Relaxed structures from a DFT study of a vacancy of As in AlAs (F-43m)

They can include metastable forms and reference structures, such as a clean host or a free molecule. Learned potentials proposed many of the starting structures, and made any amorphous part.

A periodic cell (Al128As127, charge +1), relaxed in DD-r2SCAN (12.1% exact exchange):
255
Lattice="-11.3351 11.3351 11.3351 11.3351 -11.3351 11.3351 11.3351 11.3351 -11.3351" pbc="T T T"
Al 11.365 8.531 -8.531
As 12.766 7.114 -7.114
As 9.948 9.932 -7.115
As 7.085 12.753 -7.084
Al 5.668 5.668 -5.668
Al 11.327 5.682 -5.682
Al 8.516 8.494 -5.682
Al 5.666 11.335 -5.668
As 7.085 4.252 -4.252
As 12.752 4.265 -4.265
As 4.252 7.084 -4.252
As 9.923 7.089 -4.253
As 7.099 9.919 -4.265
As 4.251 12.754 -4.249
Al 5.668 2.835 -2.835
Al 11.334 2.841 -2.841
Al 17.004 2.833 -2.833
Al 2.833 5.669 -2.833
Al 8.501 5.668 -2.835
Al 14.168 5.668 -2.832
Al 5.675 8.5 -2.841
Al 11.335 8.502 -2.826
Al 2.835 11.334 -2.835
Al 8.501 11.335 -2.832
Al 5.666 14.171 -2.833
Al 2.84 17.02 -2.817
As 1.43 1.386 -1.386
As 7.084 1.418 -1.417
As 12.75 1.423 -1.423
As 18.422 1.412 -1.412
As 15.587 4.249 -1.417
As 4.251 4.25 -1.418
As 9.917 4.252 -1.418
As 1.417 7.087 -1.418
As 7.085 7.084 -1.418
As 12.752 7.083 -1.414
As 4.256 9.917 -1.423
As 9.917 9.919 -1.414
As 1.416 12.75 -1.418
As 7.082 12.754 -1.417
As 4.245 15.589 -1.412
As 1.404 18.453 -1.383
Al 0.039 -0.037 0.037
Al 5.678 0 0
Al 11.337 0.002 -0.002
Al 16.994 0 0.001
Al 2.833 2.845 0.001
Al 8.502 2.833 0.001
Al 14.167 2.835 -0.001
Al 0 5.675 0.001
Al 5.666 5.669 0.001
Al 11.333 5.667 0.002
Al 2.836 8.504 -0.002
Al 8.5 8.5 0.002
Al 5.668 11.333 -0.001
Al 2.833 14.161 0.001
Al 0.001 16.991 0
As 7.088 -1.417 1.417
As 12.751 -1.417 1.417
As 18.414 -1.417 1.417
As -1.385 1.385 1.43
As 4.219 1.385 1.403
As 9.92 1.418 1.417
As 15.583 1.418 1.418
As 7.069 4.235 1.417
As 1.416 4.255 1.417
As 12.751 4.251 1.417
As -1.419 7.087 1.418
As 4.251 7.087 1.417
As 9.912 7.078 1.418
As 1.416 9.918 1.417
As 7.084 9.918 1.417
As -1.419 12.75 1.416
As 4.251 12.75 1.418
As 1.416 15.581 1.417
As -1.387 18.45 1.403
Al 5.678 -2.833 2.834
Al 11.337 -2.836 2.836
Al 16.994 -2.833 2.833
Al 2.794 -0.041 2.791
Al 8.508 -0.001 2.833
Al 14.166 0.003 2.836
Al 19.824 0 2.833
Al 0 2.845 2.834
Al 5.651 2.818 2.841
Al 11.336 2.835 2.835
Al 17.001 2.833 2.833
Al -2.834 5.669 2.833
Al 2.833 5.675 2.833
Al 8.493 5.66 2.835
Al 14.17 5.667 2.832
Al -0.003 8.504 2.836
Al 5.668 8.503 2.835
Al 11.332 8.499 2.832
Al -2.835 11.333 2.835
Al 2.836 11.333 2.836
Al 8.5 11.336 2.832
Al 0 14.161 2.833
Al 5.667 14.168 2.833
Al -2.819 17.018 2.841
Al 2.833 16.991 2.833
As 18.422 -4.246 4.246
As 4.218 -1.43 4.218
As 1.404 1.384 4.217
As 7.081 1.412 4.246
As 4.245 4.248 4.246
As 12.751 7.083 4.249
As 9.917 9.918 4.249
As -1.412 15.588 4.246
As 7.083 -4.251 4.251
As 12.75 -4.257 4.257
As 9.92 -1.417 4.252
As 15.583 -1.416 4.252
As 12.752 1.423 4.257
As -1.418 4.25 4.251
As 9.916 4.249 4.252
As 15.586 4.252 4.253
As -4.253 7.084 4.253
As 1.416 7.087 4.252
As 7.083 7.083 4.252
As -1.424 9.917 4.257
As 4.256 9.919 4.257
As 1.417 12.75 4.252
As -4.25 12.754 4.252
As 7.085 12.753 4.253
As 4.251 15.586 4.252
Al 5.668 -5.669 5.669
Al 11.334 -5.675 5.676
Al 2.833 -2.832 5.679
Al 8.502 -2.833 5.667
Al 14.167 -2.835 5.669
Al 0.001 0 5.679
Al 5.65 0.007 5.651
Al 11.336 0.001 5.669
Al -2.835 2.835 5.669
Al 2.84 2.817 5.651
Al 8.499 2.833 5.667
Al 14.169 2.842 5.676
Al -5.669 5.668 5.669
Al 0 5.669 5.667
Al 5.667 5.666 5.667
Al 11.335 5.668 5.667
Al -2.842 8.5 5.676
Al 2.835 8.503 5.669
Al 8.501 8.502 5.667
Al -5.669 11.334 5.667
Al -0.002 11.333 5.669
Al 5.675 11.336 5.676
Al -2.834 14.17 5.667
Al 2.833 14.168 5.667
As 7.085 -7.086 7.086
As 12.752 -7.099 7.1
As 4.251 -4.251 7.084
As 9.917 -4.252 7.086
As 1.416 -1.417 7.089
As 7.068 -1.417 7.069
As 12.751 -1.417 7.085
As -1.418 1.418 7.084
As 4.245 1.412 7.082
As 9.916 1.418 7.083
As 1.416 4.235 7.069
As 7.083 4.249 7.083
As -4.253 4.252 7.086
As 12.751 4.266 7.1
As -1.419 7.084 7.086
As 4.251 7.083 7.083
As 9.917 7.084 7.085
As -4.266 9.918 7.1
As 1.416 9.918 7.085
As 7.099 9.918 7.1
As -7.084 12.753 7.085
As -1.418 12.754 7.083
As 4.252 12.753 7.086
Al 11.328 -8.517 8.517
Al 8.501 -5.669 8.502
Al 5.667 -2.833 8.503
Al 11.333 -2.832 8.501
Al 2.833 0 8.509
Al 8.493 0.001 8.493
Al 0 2.833 8.503
Al 5.667 2.833 8.5
Al 11.335 2.833 8.502
Al -2.836 5.668 8.502
Al 2.834 5.659 8.493
Al 8.5 5.666 8.5
Al -5.684 8.495 8.518
Al 0.001 8.5 8.5
Al 5.666 8.502 8.502
Al 11.335 8.502 8.491
Al -2.833 11.334 8.502
Al 2.832 11.336 8.5
Al 8.517 11.342 8.518
As 9.923 -7.087 9.923
As 7.085 -4.252 9.918
As 4.251 -1.417 9.921
As 9.912 -1.416 9.912
As 1.416 1.418 9.921
As 7.082 1.418 9.917
As 4.251 4.249 9.917
As -1.419 4.252 9.918
As 9.917 4.251 9.918
As -4.254 7.09 9.923
As 1.417 7.078 9.912
As 7.085 7.084 9.918
As -1.415 9.919 9.917
As 4.248 9.918 9.917
As -7.117 9.932 9.95
As 9.95 9.905 9.951
Al 8.517 -8.518 11.328
Al 5.675 -5.676 11.334
Al 2.836 -2.836 11.338
Al 8.5 -2.832 11.334
Al -0.003 0.003 11.338
Al 5.668 0.001 11.337
Al 11.332 -0.002 11.333
Al -2.842 2.842 11.334
Al 2.835 2.835 11.337
Al 8.501 2.833 11.336
Al -5.685 5.684 11.328
Al 0.001 5.667 11.334
Al 5.666 5.668 11.336
Al -2.827 8.502 11.336
Al 2.831 8.499 11.333
Al 8.489 8.503 11.336
Al -8.542 8.544 11.377
As 7.099 -7.1 12.752
As 4.256 -4.257 12.751
As 1.416 -1.417 12.752
As 7.084 -1.417 12.752
As -1.424 1.423 12.751
As 4.256 1.423 12.753
As -4.267 4.266 12.752
As 1.416 4.251 12.752
As 7.099 4.265 12.752
As -7.118 7.117 12.765
As -1.415 7.083 12.753
As 4.248 7.083 12.752
Al 5.668 -2.835 14.167
Al 2.836 0.002 14.167
Al -0.002 2.835 14.167
Al 5.675 2.841 14.17
Al -2.833 5.668 14.168
Al 2.831 5.667 14.17
As 4.251 -1.416 15.584
As 1.417 1.418 15.584
As -1.418 4.249 15.588
As 4.252 4.252 15.587
Al 2.833 -2.833 16.996
Al 0 -0.001 16.996
Al -2.834 2.833 17.004
Al 2.833 2.833 17.002
As 4.245 -4.245 18.423
As 1.416 -1.417 18.415
As -1.412 1.412 18.423
Al 2.833 0 19.825

A periodic cell (Al128As127, charge -1), relaxed in DD-r2SCAN (12.1% exact exchange):
255
Lattice="-11.3351 11.3351 11.3351 11.3351 -11.3351 11.3351 11.3351 11.3351 -11.3351" pbc="T T T"
Al 8.514 11.321 -8.487
As 12.735 7.067 -7.067
As 9.911 9.885 -7.052
As 7.109 12.753 -7.073
Al 14.154 8.498 -5.665
Al 11.324 11.324 -5.651
Al 11.33 5.644 -5.632
Al 5.677 5.654 -5.645
Al 8.514 8.446 -5.613
Al 5.705 11.326 -5.648
As 4.272 12.75 -4.254
As 7.083 4.229 -4.217
As 12.736 4.23 -4.207
As 9.9 6.998 -4.165
As 4.249 7.08 -4.247
As 7.105 9.899 -4.224
As 12.735 9.9 -4.233
Al 5.645 2.824 -2.813
Al 14.176 5.664 -2.831
Al 5.677 8.478 -2.821
Al 11.33 8.466 -2.811
Al 8.511 11.325 -2.811
Al 5.677 14.173 -2.83
Al 11.319 2.822 -2.743
Al 8.514 5.528 -2.695
As 7.026 1.399 -1.392
As 12.809 1.435 -1.392
As 4.218 4.249 -1.416
As 15.651 4.276 -1.443
As 12.736 7.04 -1.397
As 7.083 7.05 -1.396
As 4.246 9.913 -1.428
As 9.921 9.898 -1.397
As 7.087 12.751 -1.408
As 4.254 15.596 -1.422
As 9.833 4.019 -1.186
Al 17.03 0.003 0.003
Al 2.805 2.83 0.003
Al 14.243 2.866 -0.033
Al 5.645 5.646 0.009
Al 11.319 5.576 0.011
Al 2.823 8.505 -0.005
Al 8.503 8.469 0.017
Al 14.166 8.476 -0.002
Al 5.663 11.328 -0.002
Al 11.337 11.326 0.008
Al 2.837 14.17 -0.008
Al 2.795 19.816 -0.009
Al 11.45 0.407 0.407
Al 8.386 2.426 0.407
As 7.026 -1.391 1.399
As 12.809 -1.391 1.434
As -1.417 1.417 1.417
As 4.216 1.417 1.416
As 15.619 1.417 1.416
As 7.026 4.225 1.434
As 12.809 4.225 1.399
As 1.392 4.262 1.416
As 9.918 7.039 1.417
As -1.417 7.104 1.416
As 4.229 7.081 1.418
As 1.413 9.927 1.417
As 7.078 9.904 1.415
As 12.758 9.904 1.418
As -1.417 12.752 1.417
As 4.25 12.752 1.417
As 1.413 15.576 1.416
As -1.417 18.4 1.417
As 4.229 18.422 1.415
As 1.392 21.242 1.417
Al 8.386 0.407 2.426
Al 11.45 2.426 2.426
Al 5.645 -2.813 2.824
Al 11.319 -2.743 2.822
Al 2.805 0.003 2.83
Al -0.014 2.848 2.848
Al 17.03 2.83 2.83
Al 8.516 5.576 2.822
Al 14.19 5.646 2.824
Al -2.824 5.685 2.844
Al 2.795 5.687 2.842
Al -0.011 8.525 2.843
Al 5.669 8.476 2.835
Al 11.333 8.469 2.817
Al -2.837 11.344 2.842
Al 2.837 11.333 2.841
Al 8.498 11.326 2.825
Al 0.002 14.16 2.842
Al 5.663 14.176 2.835
Al -2.824 16.979 2.843
Al 2.823 16.998 2.838
Al -0.011 19.819 2.844
Al 14.243 -0.033 2.866
Al 5.592 2.866 2.866
As 9.833 -1.186 4.019
As 10.003 4.019 4.019
As 7.083 -4.217 4.229
As 12.736 -4.206 4.23
As 4.218 -1.416 4.249
As 7.026 1.435 4.225
As 12.809 1.399 4.225
As 15.617 4.249 4.249
As 7.099 7.04 4.23
As 12.753 7.05 4.229
As 9.915 9.898 4.23
As 7.087 12.752 4.241
As 15.651 -1.443 4.276
As 1.392 1.416 4.262
As -1.411 4.283 4.283
As 4.184 4.276 4.276
As -4.235 7.102 4.268
As 1.395 7.111 4.269
As -1.42 9.938 4.27
As 4.254 9.907 4.255
As 1.423 12.75 4.264
As -4.258 12.754 4.264
As -1.415 15.566 4.27
As 4.246 15.59 4.261
As -4.23 18.392 4.269
Al 8.515 -2.695 5.528
Al 11.321 5.528 5.528
Al 11.33 -5.632 5.644
Al 5.645 0.009 5.646
Al 11.319 0.011 5.576
Al 8.516 2.822 5.576
Al 14.19 2.824 5.646
Al 8.505 8.466 5.644
Al 11.324 11.325 5.644
Al 5.677 -5.645 5.654
Al 14.176 -2.83 5.664
Al -2.824 2.845 5.684
Al 2.795 2.842 5.687
Al -5.653 5.671 5.671
Al -0.014 5.722 5.722
Al 5.659 5.664 5.664
Al -2.83 8.524 5.703
Al 2.824 8.514 5.69
Al 14.159 8.478 5.654
Al -5.666 11.333 5.692
Al 5.677 11.33 5.663
Al -0.002 11.352 5.699
Al -2.833 14.152 5.699
Al 2.831 14.17 5.692
As 9.9 -4.165 6.998
As 12.736 -1.397 7.04
As 9.918 1.417 7.039
As 7.1 4.23 7.04
As 9.935 6.998 6.998
As 12.735 -7.067 7.066
As 4.249 -4.247 7.08
As 7.083 -1.395 7.05
As -1.417 1.417 7.104
As 4.229 1.418 7.081
As 12.753 4.229 7.05
As -4.235 4.268 7.102
As 1.395 4.27 7.111
As 4.251 7.088 7.088
As 15.586 7.08 7.08
As -4.236 9.938 7.128
As 1.418 9.94 7.118
As 7.1 9.9 7.066
As 12.73 9.899 7.057
As -1.417 12.752 7.129
As 4.272 12.753 7.087
As -1.4 7.17 7.17
Al 8.514 -5.613 8.446
Al 11.321 8.446 8.446
Al 14.154 -5.664 8.498
Al 5.677 -2.821 8.478
Al 11.33 -2.811 8.465
Al 2.823 -0.005 8.505
Al 8.503 0.017 8.469
Al 14.166 -0.002 8.476
Al -0.011 2.843 8.524
Al 5.67 2.835 8.476
Al 11.333 2.817 8.469
Al 8.505 5.644 8.465
Al -2.83 5.703 8.524
Al 2.824 5.69 8.514
Al 14.159 5.654 8.478
Al -5.676 8.505 8.504
Al 5.682 8.498 8.498
Al 2.855 11.344 8.522
Al 8.511 11.324 8.484
Al 5.705 14.177 8.481
Al -0.014 8.64 8.64
Al -2.819 11.346 8.592
As 9.911 -7.052 9.885
As 7.105 -4.224 9.899
As 12.735 -4.233 9.9
As 4.246 -1.428 9.913
As 9.921 -1.397 9.898
As 1.413 1.417 9.927
As 7.078 1.415 9.904
As 12.758 1.418 9.904
As 9.915 4.23 9.898
As -1.42 4.27 9.938
As 4.254 4.255 9.907
As -4.236 7.129 9.938
As 1.418 7.118 9.94
As 7.1 7.067 9.9
As 12.73 7.057 9.899
As -7.151 9.892 9.892
As 4.282 9.919 9.919
As 9.924 9.885 9.885
As 7.109 12.751 9.906
As -1.333 10.149 10.149
Al 8.514 -8.487 11.32
Al 11.324 -5.65 11.324
Al 5.705 -5.648 11.326
Al 8.511 -2.81 11.325
Al 5.663 -0.002 11.327
Al 11.337 0.009 11.326
Al -2.837 2.843 11.343
Al 2.837 2.841 11.333
Al 8.498 2.825 11.326
Al 11.324 5.644 11.325
Al -5.666 5.692 11.333
Al 5.677 5.663 11.33
Al 2.855 8.523 11.344
Al 8.511 8.484 11.324
Al -2.819 8.592 11.346
Al -5.743 11.302 11.302
Al 11.321 11.321 11.32
Al -0.002 5.699 11.352
As 1.423 4.265 12.75
As 7.109 -7.073 12.752
As 4.272 -4.254 12.75
As 7.087 -1.408 12.751
As -1.417 1.417 12.752
As 4.25 1.417 12.752
As 7.087 4.241 12.752
As -4.257 4.265 12.753
As -1.417 7.13 12.752
As 4.272 7.087 12.753
As 7.109 9.907 12.751
Al 5.677 -2.83 14.173
Al 2.837 -0.008 14.17
Al 0.002 2.843 14.16
Al 5.663 2.835 14.176
Al -2.833 5.699 14.152
Al 2.831 5.692 14.17
Al 5.705 8.481 14.177
As 4.254 -1.422 15.596
As 1.413 1.416 15.576
As -1.415 4.27 15.565
As 4.246 4.261 15.59
Al -2.824 2.843 16.979
Al 2.823 2.838 16.998
As -1.417 1.417 18.4
As 4.229 1.415 18.422
As -4.23 4.27 18.392
Al 2.795 -0.009 19.816
Al -0.011 2.845 19.819
As 1.392 1.418 21.241

A periodic cell (Al128As127, charge +3), relaxed in r2SCAN:
255
Lattice="-11.3575 11.3575 11.3575 11.3575 -11.3575 11.3575 11.3575 11.3575 -11.3575" pbc="T T T"
As 9.909 9.91 -7.14
Al 8.476 8.477 -5.663
Al 14.186 8.455 -5.689
Al 8.454 14.186 -5.689
Al 11.015 11.015 -5.336
As 7.099 4.259 -4.261
As 4.259 7.099 -4.261
As 9.936 7.093 -4.257
As 15.62 7.092 -4.255
As 7.092 9.936 -4.257
As 7.092 15.62 -4.255
Al 8.51 5.67 -2.831
Al 14.195 5.667 -2.838
Al 5.669 8.511 -2.831
Al 11.342 8.477 -2.797
Al 8.476 11.343 -2.797
Al 5.667 14.195 -2.838
As 7.112 1.43 -1.433
As 12.777 1.42 -1.419
As 4.262 4.263 -1.425
As 9.94 4.259 -1.42
As 15.616 4.257 -1.418
As 7.096 7.096 -1.417
As 12.787 7.085 -1.406
As 4.259 9.94 -1.42
As 9.936 9.936 -1.413
As 1.419 12.777 -1.419
As 7.085 12.788 -1.406
As 4.257 15.617 -1.418
Al 2.828 2.829 -0.063
Al 17.024 0.002 0
Al 8.529 2.838 0
Al 14.19 2.841 -0.002
Al 19.834 2.855 -0.041
Al 5.678 5.679 0.001
Al 11.353 5.67 0.009
Al 2.837 8.53 0
Al 8.51 8.511 0.01
Al 14.195 8.517 0.012
Al 11.346 11.346 0.029
Al 5.67 11.353 0.009
Al 2.84 14.191 -0.002
Al 8.517 14.195 0.012
Al 0.001 17.025 0
Al 2.854 19.834 -0.041
As 12.776 -1.418 1.422
As 9.945 1.421 1.417
As 15.608 1.419 1.417
As 21.267 1.378 1.392
As 4.287 1.462 1.392
As 1.462 4.288 1.392
As 7.104 4.263 1.417
As 12.778 4.258 1.422
As 18.45 4.261 1.419
As 4.262 7.105 1.417
As 9.94 7.099 1.42
As 1.42 9.946 1.417
As 7.099 9.94 1.42
As 12.778 9.934 1.428
As -1.418 12.776 1.422
As 4.257 12.778 1.422
As 9.934 12.778 1.428
As 1.418 15.609 1.417
As 4.26 18.45 1.419
As 1.377 21.267 1.392
Al 3.182 -0.342 2.497
Al -0.343 3.182 2.497
Al 17.024 -2.84 2.842
Al 8.546 -0.011 2.828
Al 14.191 0.001 2.841
Al 11.362 2.839 2.841
Al 17.007 2.851 2.828
Al 8.529 5.68 2.842
Al 14.19 5.682 2.839
Al -0.012 8.547 2.828
Al 5.679 8.53 2.842
Al 11.356 8.516 2.846
Al 2.838 11.363 2.841
Al 8.515 11.357 2.846
Al 0.001 14.192 2.841
Al 5.681 14.191 2.839
Al -2.841 17.025 2.842
Al 2.851 17.008 2.828
Al 19.812 0.011 2.851
Al 5.742 2.829 2.851
Al 2.828 5.743 2.851
Al 0.01 19.812 2.851
As 4.287 4.288 4.217
As 7.112 7.112 4.249
As 12.777 -4.259 4.26
As 4.287 -1.448 4.302
As 9.945 -1.423 4.261
As 15.608 -1.423 4.259
As 7.138 1.42 4.26
As 12.777 1.42 4.26
As 18.416 1.42 4.26
As -1.449 4.288 4.302
As 9.945 4.263 4.259
As 15.608 4.263 4.261
As 1.419 7.139 4.26
As 12.777 7.099 4.26
As -1.424 9.946 4.261
As 4.262 9.946 4.259
As 9.939 9.94 4.259
As -4.259 12.777 4.26
As 1.419 12.777 4.26
As 7.098 12.777 4.26
As -1.424 15.609 4.259
As 4.262 15.609 4.261
As 1.419 18.416 4.26
Al 8.529 -2.84 5.677
Al 14.19 -2.842 5.68
Al 5.742 0.011 5.669
Al 11.362 0.001 5.678
Al 17.007 -0.011 5.691
Al 14.191 2.839 5.678
Al 8.546 2.851 5.691
Al 0.01 5.743 5.669
Al 5.72 5.721 5.694
Al 11.363 5.682 5.68
Al 17.024 5.68 5.678
Al -2.841 8.53 5.678
Al 2.851 8.547 5.691
Al 8.527 8.527 5.684
Al 0.001 11.363 5.678
Al 5.681 11.364 5.68
Al -2.842 14.191 5.68
Al 2.838 14.192 5.678
Al -0.012 17.008 5.691
Al 5.679 17.025 5.677
Al 3.182 3.182 6.022
As 7.099 -7.1 7.099
As 9.94 -4.26 7.099
As 1.462 -1.448 7.127
As 7.104 -1.423 7.103
As 12.778 -1.418 7.097
As 4.287 1.377 7.127
As 9.945 1.419 7.103
As 15.608 1.421 7.103
As -1.448 1.462 7.127
As 1.377 4.288 7.127
As 7.104 4.261 7.101
As 12.776 4.258 7.097
As -7.101 7.099 7.099
As -1.424 7.105 7.103
As 4.26 7.104 7.101
As 9.937 7.098 7.097
As -4.26 9.94 7.099
As 1.418 9.946 7.103
As 7.097 9.938 7.097
As 12.776 9.934 7.091
As -1.418 12.778 7.097
As 4.257 12.776 7.097
As 9.934 12.776 7.091
As 1.42 15.609 7.103
Al 8.51 -5.671 8.509
Al 14.195 -5.678 8.507
Al 5.678 -2.839 8.518
Al 11.353 -2.83 8.51
Al 8.529 0.002 8.52
Al 14.19 -0.001 8.521
Al 11.363 2.841 8.521
Al -2.839 5.679 8.518
Al 8.527 5.687 8.526
Al 14.201 5.67 8.51
Al -5.671 8.51 8.509
Al 0.001 8.53 8.52
Al 5.686 8.528 8.526
Al 11.359 8.517 8.507
Al -2.831 11.353 8.51
Al 2.84 11.364 8.521
Al 8.517 11.36 8.507
Al -5.678 14.195 8.507
Al -0.001 14.191 8.521
Al 5.67 14.201 8.51
Al 2.828 0.011 8.582
Al 0.01 2.829 8.582
Al 5.72 2.855 8.56
Al 2.854 5.721 8.56
As 9.936 -7.097 9.933
As 7.096 -4.256 9.936
As 12.787 -4.245 9.925
As 4.262 -1.423 9.945
As 9.94 -1.419 9.939
As -1.424 4.263 9.945
As 4.26 4.261 9.944
As 9.937 4.257 9.938
As -4.257 7.096 9.936
As 7.1 7.101 9.941
As 12.766 7.085 9.925
As -7.097 9.936 9.933
As -1.42 9.94 9.939
As 4.257 9.938 9.938
As 9.934 9.934 9.932
As 7.085 12.767 9.925
As 1.419 1.42 9.978
As 7.112 1.409 9.952
As 1.409 7.112 9.952
Al 11.342 -5.637 11.316
Al -5.637 11.343 11.316
Al 5.669 -5.671 11.35
Al 8.51 -2.83 11.35
Al 5.679 0.002 11.37
Al 11.356 0.006 11.355
Al 8.527 2.844 11.367
Al 2.851 2.851 11.387
Al -5.671 5.67 11.35
Al 0.001 5.68 11.37
Al 5.686 5.687 11.367
Al -2.83 8.511 11.35
Al 2.843 8.527 11.367
Al 8.518 8.519 11.358
Al 0.006 11.357 11.355
As 4.259 -4.26 12.78
As 9.936 -4.253 12.776
As 7.099 -1.419 12.78
As 4.262 1.419 12.786
As -4.26 4.259 12.78
As 1.418 4.263 12.786
As 7.097 4.257 12.778
As -1.42 7.099 12.78
As 4.257 7.098 12.778
As 9.934 7.092 12.774
As -4.254 9.936 12.776
As 7.092 9.934 12.774
Al 8.476 -5.637 14.182
Al 5.669 -2.83 14.193
Al 2.838 0.001 14.203
Al 8.515 0.006 14.196
Al 0.001 2.839 14.203
Al 5.681 2.841 14.204
Al -2.831 5.67 14.193
Al 2.84 5.682 14.204
Al -5.637 8.477 14.182
Al 0.006 8.516 14.196
As 7.085 -4.245 15.628
As 4.257 -1.418 15.618
As 1.419 1.42 15.617
As -1.418 4.258 15.618
As 4.257 4.258 15.616
As -4.246 7.085 15.628
As 7.085 7.085 15.607
Al 2.84 -2.842 17.031
Al 0.001 0.001 17.032
Al 5.681 -0.001 17.031
Al -2.842 2.841 17.031
Al 2.838 2.839 17.032
Al -0.001 5.682 17.031
Al 5.67 5.67 17.041
As 4.262 1.421 18.449
As 1.42 4.263 18.449
Al 2.851 -0.011 19.848
Al -0.012 2.851 19.848
As 1.419 1.42 21.256
Al 0.01 0.011 22.652
